Relaxed structures: amorphous Al89La11 oxynitride with 43% N

A learned potential made each cell by melting and quenching, and DFT then relaxed it at 0 K.

A cell of the glass, with its volume free (Al38La5N23O30), relaxed in r2SCAN+rVV10:
96
Lattice="10.5406 0 0 0 10.5406 0 0 0 10.5406" pbc="T T T"
Al 4.102 9.63 0.073
O 4.609 5.557 0.312
La 9.162 3.739 0.378
O 3.382 0.469 0.872
O 9.475 6.385 0.928
O 10.215 1.479 1.007
Al 6.418 1.844 1.384
N 4.977 2.974 1.361
Al 0.528 7.166 1.375
N 3.976 8.305 1.384
Al 5.615 4.626 1.604
Al 7.734 9.74 1.551
O 2.019 2.758 1.662
Al 3.67 6.533 1.675
Al 3.592 1.953 1.819
N 1.899 5.939 1.78
N 7.421 4.723 1.896
N 6.039 0.068 1.998
Al 8.085 6.407 2.022
N 7.146 7.995 2.141
Al 5.496 8.751 2.281
Al 0.492 2.155 2.428
N 10.219 3.823 2.616
N 0.431 8.518 2.663
O 7.645 2.124 2.791
La 2.488 9.819 2.798
O 4.939 5.778 2.869
Al 1.208 4.85 3.114
Al 8.384 3.708 3.167
N 8.562 10.066 3.159
N 3.675 1.448 3.588
Al 5.176 0.478 3.712
Al 8.135 8.34 3.722
Al 10.247 10.027 3.728
O 8.678 6.633 3.783
N 0.695 1.031 3.917
O 4.765 9.221 3.896
O 2.637 4.443 4.001
Al 7.78 0.862 4.101
Al 0.674 7.692 4.284
Al 3.441 3.015 4.556
Al 5.277 5.522 4.636
O 0.493 5.919 4.62
N 8.402 3.921 4.934
N 2.235 8.437 4.996
N 6.208 1.005 5.125
O 5.081 3.811 5.101
Al 9.292 5.52 5.075
O 7.348 8.751 5.204
O 4.125 6.603 5.334
Al 4.01 8.354 5.278
N 10.12 8.91 5.28
O 8.729 0.788 5.696
Al 1.191 1.634 5.679
O 6.543 6.094 5.886
Al 5.951 2.609 6.073
Al 8.803 2.583 6.106
N 2.495 2.879 6.089
Al 8.673 9.505 6.233
Al 1.121 9.023 6.345
La 2.346 5.714 6.461
Al 6.658 7.817 6.527
O 10.464 2.6 6.639
N 5.089 8.96 6.697
O 1.466 0.186 6.811
Al 5.677 0.196 6.764
O 9.051 5.706 6.834
Al 7.425 4.961 7.066
O 4.791 1.715 7.21
N 7.364 3.068 7.253
N 1.021 7.682 7.597
Al 3.352 2.693 7.652
N 7.972 8.486 7.695
O 6.9 0.417 8.086
Al 0.321 2.772 8.346
O 4.061 6.813 8.333
Al 4.402 8.506 8.33
O 3.929 4.219 8.4
Al 1.95 0.415 8.583
O 6.712 5.527 8.605
Al 7.571 1.93 8.722
La 9.587 6.917 8.805
N 2.011 2.192 8.853
O 9.415 1.828 8.99
Al 5.005 5.523 9.04
N 3.079 9.539 9.028
Al 1.533 8.554 9.114
Al 7.256 9.49 9.085
O 0.205 4.351 9.178
O 0.571 10.132 9.366
O 5.578 9.081 9.607
Al 9.802 0.434 10.204
O 0.932 7.518 10.289
O 7.259 2.263 10.409
La 2.394 4.17 10.426
N 8.39 9.871 10.428

A cell of the glass, with its volume free (Al41La5N24O33), relaxed in r2SCAN+rVV10:
103
Lattice="10.707 0 0 0 10.707 0 0 0 10.707" pbc="T T T"
N 4.903 10.011 0.094
O 2.401 8.808 0.195
N 7.53 3.676 0.333
Al 0.712 8.597 0.645
Al 7.218 1.753 0.686
O 4.588 7.557 0.744
O 0.619 10.397 0.835
Al 0.298 1.435 0.947
Al 5.011 5.929 0.882
O 7.496 8.57 1.101
Al 5.69 8.903 1.165
N 2.055 2.253 1.287
Al 8.28 10.202 1.28
Al 10.467 5.736 1.458
La 3.072 10.704 1.736
Al 7.605 4.522 1.94
O 1.251 4.896 1.918
Al 2.661 3.803 2.028
O 4.157 4.818 1.954
O 6.492 6.068 2.03
N 0.144 7.455 1.967
O 9.917 1.859 2.237
N 7.364 0.836 2.27
O 9.149 5.069 2.598
O 9.39 9.875 2.643
Al 7.14 7.694 2.709
N 5.799 8.998 3.006
O 6.616 3.879 3.222
Al 9.917 8.33 3.266
Al 8.932 0.756 3.421
Al 5.242 5.207 3.383
Al 6.267 0.069 3.536
O 2.85 8.882 3.522
O 4.662 0.841 3.588
La 1.989 6.607 3.61
O 2.773 3.749 3.804
O 4.506 6.772 3.818
La 0.386 3.081 3.878
N 8.38 7.467 4.022
Al 4.523 8.543 4.304
N 1.778 0.769 4.451
Al 9.084 5.745 4.485
O 0.397 8.494 4.592
N 0.124 5.418 4.845
Al 1.882 9.663 4.846
Al 3.546 0.958 4.945
N 7.477 10.445 4.9
N 9.696 1.428 4.961
Al 6.747 3.759 4.978
N 5.203 4.773 5.182
Al 3.66 3.843 5.313
Al 7.492 8.655 5.391
O 8.056 4.801 5.616
O 3.705 9.942 5.595
Al 0.503 0.921 5.852
Al 4.779 6.488 5.902
O 3.075 7.145 5.867
N 5.707 8.172 5.927
Al 8.259 0.984 6.027
N 7.076 2.406 6.113
N 3.952 2.24 6.214
Al 10.499 8.417 6.328
O 2.392 4.48 6.404
Al 0.83 5.46 6.516
O 0.797 9.936 6.484
O 8.773 8.482 6.659
Al 5.592 1.889 7.093
N 0.965 2.079 7.137
Al 4.686 9.457 7.069
Al 2.57 2.855 7.33
N 0.733 7.202 7.272
Al 7.661 3.779 7.378
O 4.617 5.943 7.637
Al 2.569 7.41 7.566
O 8.898 0.467 7.666
N 5.56 0.217 7.929
O 0.254 4.864 8.105
O 6.06 3.223 8.238
N 3.386 8.872 8.266
Al 0.095 3.12 8.355
N 8.954 3.135 8.529
O 7.579 5.368 8.519
Al 6.011 6.199 8.744
La 7.599 9.403 8.709
Al 3.574 5.104 8.93
La 1.329 10.196 8.868
N 2.883 3.473 9.002
Al 0.441 6.489 9.033
O 2.341 6.363 9.111
Al 9.179 1.419 9.159
O 5.998 7.872 9.152
Al 4.813 0.612 9.608
O 3.034 0.832 9.711
Al 8.666 4.505 9.738
N 0.269 1.888 9.838
O 0.028 8.129 9.776
Al 5.919 3.548 9.949
N 5.109 5.163 10.017
Al 3.95 8.563 10.02
Al 2.165 2.318 10.136
N 8.268 0.473 10.427
O 9.983 5.518 10.446
O 5.576 1.945 10.594

A cell of the glass, with its volume free (Al42La5N25O33), relaxed in r2SCAN+rVV10:
105
Lattice="10.7097 0 0 0 10.7097 0 0 0 10.7097" pbc="T T T"
Al 3.322 5.492 0.08
O 1.359 8.496 0.106
O 2.912 1.228 0.183
Al 1.819 2.663 0.219
Al 8.552 3.472 0.203
Al 2.663 10.094 0.417
N 5.908 8.181 0.463
N 9.205 7.543 0.636
O 10.078 10.434 0.563
O 5.458 2.722 0.69
Al 6.596 1.249 0.792
N 8.397 1.772 0.792
Al 9.678 5.67 0.93
O 3.389 7.051 0.953
Al 10.478 8.845 0.971
N 2.724 4.078 1.167
Al 7.448 7.769 1.423
O 0.715 1.989 1.601
Al 9.813 1.043 1.694
O 0.531 5.967 1.704
Al 1.775 7.368 1.696
Al 4.228 3.236 1.812
O 8.972 4.289 1.816
O 7.092 6.111 1.842
Al 4.577 8.106 1.788
N 3.333 9.64 2.114
N 6.246 0.635 2.479
O 0.662 8.651 2.548
Al 1.725 4.9 2.572
O 3.553 1.85 2.676
Al 4.495 0.334 2.897
O 7.806 8.696 2.904
Al 1.796 2.017 3.057
O 4.858 4.313 3.084
O 2.381 6.459 3.133
Al 6.004 5.758 3.152
N 9.172 0.67 3.38
Al 7.56 10.422 3.421
La 7.935 2.976 3.494
N 5.149 7.41 3.456
Al 1.912 9.645 3.539
N 1.837 3.667 3.921
La 9.472 7.191 4.048
N 1.423 0.648 4.226
O 7.055 5.089 4.409
Al 3.521 7.038 4.371
Al 3.685 3.983 4.497
O 4.219 0.04 4.582
Al 10.304 0.821 4.831
Al 6.284 8.347 4.824
O 10.343 5.212 4.856
N 2.416 8.5 4.9
O 6.795 10.046 4.98
O 9.938 2.635 5.192
O 3.543 5.54 5.291
Al 0.651 3.784 5.399
Al 2.645 1.38 5.69
N 4.022 2.692 5.694
Al 3.652 9.568 5.726
O 7.378 2.464 5.814
N 7.517 7.418 5.868
O 4.829 8.275 5.906
Al 7.06 5.622 6.101
N 10.528 7.578 6.072
O 10 10.543 6.211
La 5.611 1.205 6.424
Al 1.63 7.778 6.4
O 1.43 2.436 6.5
Al 8.818 3.048 6.59
Al 10.142 5.851 6.591
N 3.198 0.123 6.926
N 8.572 4.869 6.987
O 5.56 5.652 7.048
Al 10.122 9.077 7.095
O 0.726 4.781 7.152
Al 4.629 7.185 7.311
La 3.333 4.349 7.567
N 2.831 7.044 7.611
Al 7.365 8.03 7.612
O 9.636 2.277 7.93
O 1.118 8.906 7.882
Al 0.701 2.139 8.113
Al 2.205 10.283 8.306
N 8.795 8.919 8.392
N 5.732 8.106 8.463
O 10.624 6.74 8.725
O 0.847 0.557 8.84
O 4.557 2.519 8.785
Al 8.253 4.815 8.789
Al 1.625 7.455 9.016
Al 0.555 4.89 9.129
O 7.67 6.517 9.117
La 8.801 0.561 9.294
N 1.445 3.287 9.293
N 7.351 3.458 9.499
Al 9.182 7.465 9.475
N 3.566 9.9 9.571
Al 4.315 1.015 9.705
Al 5.618 3.601 9.797
Al 5.946 6.774 9.814
Al 5.381 9.356 9.764
N 6.087 0.353 9.935
N 4.867 5.278 9.882
O 1.897 5.894 9.851
N 9.66 4.739 10.049

A cell of the glass, with its volume free (Al38La5N23O30), relaxed in r2SCAN+rVV10:
96
Lattice="10.3521 0 0 0 10.3521 0 0 0 10.3521" pbc="T T T"
O 9.836 2.374 0.009
O 7.876 4.212 0.131
Al 1.664 5.496 0.452
Al 5.871 1.608 0.604
Al 3.696 3.16 0.831
O 2.403 7.108 0.756
La 8.929 8.617 0.854
O 2.401 1.894 1.028
O 5.546 3.355 1.034
O 6.452 9.123 1.034
Al 9.453 4.86 1.086
O 2.278 9.783 1.237
N 8.235 6.388 1.374
N 7.466 1.541 1.606
Al 9.265 1.906 1.616
La 4.689 6.032 1.771
Al 7.147 3.432 1.878
N 0.718 5.18 1.994
O 10.271 0.537 2.098
Al 2.163 8.333 2.196
O 5.103 0.67 2.269
Al 1.693 0.947 2.336
O 8.957 3.541 2.284
Al 6.777 10.335 2.309
N 3.537 4.082 2.559
N 0.468 8.248 2.894
Al 1.792 4.108 3.044
Al 7.634 6.169 3.1
O 3.374 7.397 3.061
N 8.073 9.432 3.216
N 6.66 4.512 3.345
Al 0.348 6.466 3.259
O 1.224 2.452 3.385
Al 9.843 9.764 3.479
O 2.602 0.07 3.683
Al 4.288 0.628 3.824
Al 4.744 3.928 3.985
O 6.468 7.21 4.03
O 9.143 6.316 4.064
O 1.55 5.522 4.426
Al 3.145 6.628 4.643
Al 7.108 8.805 4.603
Al 7.967 3.873 4.709
N 4.564 2.241 4.765
O 5.73 10.087 4.804
N 0.014 0.382 4.949
Al 0.358 2.211 4.962
O 7.539 2.227 5.012
O 9.736 3.754 4.961
N 4.366 5.347 5.139
Al 5.965 6.129 5.433
Al 1.789 9.827 5.406
Al 6.104 1.469 5.473
N 2.748 8.103 5.591
Al 8.93 6.643 5.816
Al 0.669 4.651 5.852
N 7.577 5.303 5.912
Al 3.215 2.328 6.116
N 8.204 8.388 6.085
O 3 0.561 6.215
N 1.515 3.057 6.223
Al 9.488 9.841 6.384
N 0.172 6.203 6.811
O 5.691 7.21 6.825
Al 1.519 7.563 6.839
N 0.764 9.176 6.893
O 6.002 1.131 7.191
La 4.283 9.251 7.204
O 3.88 3.004 7.584
Al 7.732 4.73 7.625
Al 7.188 7.805 7.635
N 9.095 0.318 8.017
O 9.017 3.596 7.981
O 6.222 4.003 8.218
La 4.239 5.375 8.19
O 2.626 7.222 8.223
Al 7.315 0.366 8.279
Al 5.348 2.378 8.404
N 8.115 6.422 8.543
Al 0.317 9.822 8.539
N 6.488 9.152 8.599
Al 9.983 6.558 8.664
La 1.337 2.807 8.817
O 1.692 0.447 9.113
O 6.994 1.759 9.379
Al 8.428 2.819 9.407
N 0.301 8.182 9.498
Al 2.206 8.141 9.697
O 3.808 9.096 9.696
N 4.427 1.585 9.846
O 0.129 5.31 9.849
N 2.898 4.417 10.03
N 5.547 6.62 10.021
Al 5.551 8.496 10.018
Al 7.254 5.936 10.14
Al 3.062 0.442 10.301

A cell of the glass, with its volume free (Al42La5N25O33), relaxed in r2SCAN+rVV10:
105
Lattice="10.7564 0 0 0 10.7564 0 0 0 10.7564" pbc="T T T"
Al 7.322 0.555 0.13
Al 9.47 2.383 0.107
Al 9.73 5.759 0.162
O 10.32 4.132 0.338
Al 2.555 10.007 0.25
O 2.539 3.704 0.492
N 5.704 4.573 0.506
O 9.781 8.578 0.589
N 6.836 9.521 0.573
Al 3.88 4.923 0.703
O 4.754 1.951 0.768
Al 8.103 8.211 0.87
N 2.07 8.127 0.994
Al 3.001 1.996 1.09
Al 6.948 5.701 1.245
N 7.629 1.963 1.313
Al 6.062 2.975 1.4
Al 0.468 0.165 1.589
O 10.477 6.341 1.652
Al 0.381 7.974 1.718
O 2.328 0.165 1.941
N 10.436 1.789 1.872
O 3.616 5.923 2.147
N 8.123 4.996 2.453
O 6.144 6.689 2.64
Al 2.852 7.517 2.563
O 8.34 8.001 2.607
O 0.062 9.538 2.741
Al 8.742 1.562 2.825
O 2.723 2.518 2.881
Al 9.836 5.267 2.936
La 6.15 9.646 3.018
N 5.543 3.625 3.126
O 3.883 8.892 3.114
Al 0.906 2.623 3.21
Al 4.954 5.456 3.226
O 8.313 10.674 3.345
Al 3.177 10.472 3.489
O 4.583 0.722 3.703
N 1.402 7.434 3.709
Al 4.285 2.473 3.842
Al 7.283 4.009 3.768
N 0.327 4.278 3.832
Al 7.751 6.66 3.795
Al 9.025 9.142 3.806
Al 0.902 9.07 4.342
N 8.296 2.62 4.396
N 9.479 6.27 4.601
N 0.283 1.672 4.677
Al 0.598 6.059 4.712
O 4.218 5.602 4.772
O 7.473 8.474 4.794
O 2.082 10.335 4.925
Al 10.016 3.133 5.036
N 6.949 5.35 5.062
O 10.148 9.191 5.196
O 4.36 3 5.533
Al 5.416 4.486 5.897
Al 1.256 1.046 5.994
Al 7.54 2.066 6.034
Al 8.651 5.467 6.119
Al 3.263 6.279 6.104
O 6.741 0.505 6.173
O 3.72 7.969 6.159
N 1.44 5.885 6.371
La 6.043 7.505 6.495
O 2.024 2.587 6.719
N 9.939 4 6.726
O 6.596 3.338 6.814
La 8.729 9.983 6.856
Al 1.068 4.106 6.994
O 8.867 1.525 7.128
Al 3.776 2.414 7.093
N 4.529 5.452 7.291
O 1.029 0.198 7.561
N 7.895 6.295 7.588
La 2.973 9.471 7.627
Al 5.864 0.176 7.656
N 4.188 0.795 7.702
N 6.284 9.206 8.093
Al 9.528 2.786 8.165
Al 0.979 6.309 8.253
O 4.245 3.211 8.747
N 1.669 4.659 8.687
Al 3.493 4.869 8.668
O 1.932 7.649 8.758
O 9.275 8.812 8.75
La 6.654 4.546 8.905
Al 8.705 7.136 8.934
Al 1.17 0.909 9.288
O 10.278 6.336 9.295
N 0.103 2.342 9.377
O 6.058 0.725 9.546
O 8.376 3.188 9.47
Al 4.389 1.539 9.57
Al 5.704 9.409 9.841
N 3.923 9.136 10.028
Al 1.059 3.718 10.145
O 3.666 5.981 10.074
Al 9.904 9.771 10.084
O 8.94 0.496 10.217
N 2.763 1.076 10.22
Al 2.93 7.595 10.226
N 0.746 10.371 10.559
N 7.988 6.574 10.678

A cell of the glass, with its volume free (Al42La5N25O33), relaxed in r2SCAN+rVV10:
105
Lattice="10.8789 0 0 0 10.8789 0 0 0 10.8789" pbc="T T T"
O 2.379 4.33 0.05
Al 10.76 1.053 0.578
O 7.292 8.881 0.554
O 2.945 10.851 0.608
La 7.553 0.528 0.728
O 5.195 6.858 0.682
O 0.461 6.056 0.857
Al 4.262 1.107 1.046
Al 9.473 6.28 1.036
O 9.27 4.587 1.212
O 1.441 8.399 1.306
La 3.786 8.88 1.623
Al 2.695 3.777 1.692
N 4.033 2.667 1.904
N 10.058 1.673 2.027
O 7.66 6.504 2.045
O 9.702 7.837 2.009
Al 8.005 8.326 2.042
O 6.991 2.222 2.202
Al 10.016 3.485 2.305
Al 5.835 6.429 2.267
O 4.803 0.041 2.448
Al 1.342 5.723 2.352
O 3.114 5.434 2.514
N 1 3.912 2.655
Al 0.301 8.474 2.678
Al 5.551 3.106 2.761
O 7.995 9.801 2.884
N 5.78 4.883 3.213
N 5.582 7.841 3.419
O 0.806 6.911 3.497
Al 10.362 0.793 3.613
Al 7.734 5.202 3.598
N 0.404 10.056 3.553
Al 7.716 2.256 3.825
N 8.86 3.714 3.821
Al 4.656 0.018 4.222
Al 4.005 5.064 4.202
O 8.692 0.889 4.348
Al 1.444 3.241 4.321
O 3.383 9.447 4.309
O 6.052 2.513 4.501
Al 7.888 10.216 4.552
Al 4.292 7.908 4.743
Al 1.701 9.953 4.762
N 0.207 1.972 4.908
N 3.112 3.564 5.002
N 8.089 6.301 4.977
Al 6.844 7.65 4.978
O 6.21 10.545 4.954
Al 1.173 6.337 5.147
N 3.058 6.558 5.165
Al 9.899 3.467 5.339
N 4.193 0.958 5.764
Al 4.754 2.836 5.776
N 0.567 4.643 5.808
N 8.174 8.86 5.781
O 5.12 4.713 6.004
Al 9.302 7.317 6.004
O 0.248 7.605 5.954
N 5.446 7.464 6.141
Al 0.516 1.101 6.543
N 1.572 10.444 6.451
Al 5.908 0.567 6.582
Al 2.155 3.874 6.703
Al 4.105 6.115 6.674
O 7.768 0.652 6.863
N 8.987 3.493 6.927
Al 2.935 0.705 7.051
La 7.127 5.055 7.283
Al 7.758 9.819 7.332
N 1.869 2.195 7.415
O 5.66 2.234 7.393
Al 10.214 4.795 7.586
N 9.286 6.387 7.63
O 3.04 5.027 7.658
La 1.775 8.236 7.748
Al 8.671 1.887 7.818
Al 5.549 8.152 7.821
N 5.923 9.985 7.853
N 10.315 1.047 8.07
O 3.975 7.324 8.155
O 8.946 9.248 8.509
O 3.277 10.811 8.665
Al 0.652 2.375 8.809
N 6.787 7.278 8.942
Al 8.658 7.48 8.947
N 0.183 4.103 9.023
Al 10.19 10.369 9.106
Al 6.064 2.41 9.197
O 7.772 1.983 9.33
O 5.804 4.151 9.258
Al 4.945 10.553 9.338
O 1.559 6.747 9.625
N 0.851 9.44 9.587
La 4.115 5.463 9.809
Al 2.07 10.772 9.992
Al 0.978 5.151 10.217
O 1.128 1.436 10.29
O 4.791 9.088 10.31
N 5.366 1.125 10.392
O 9.669 7.264 10.392
Al 6.156 7.971 10.508
Al 0.6 7.866 10.672
O 9.648 10.873 10.704
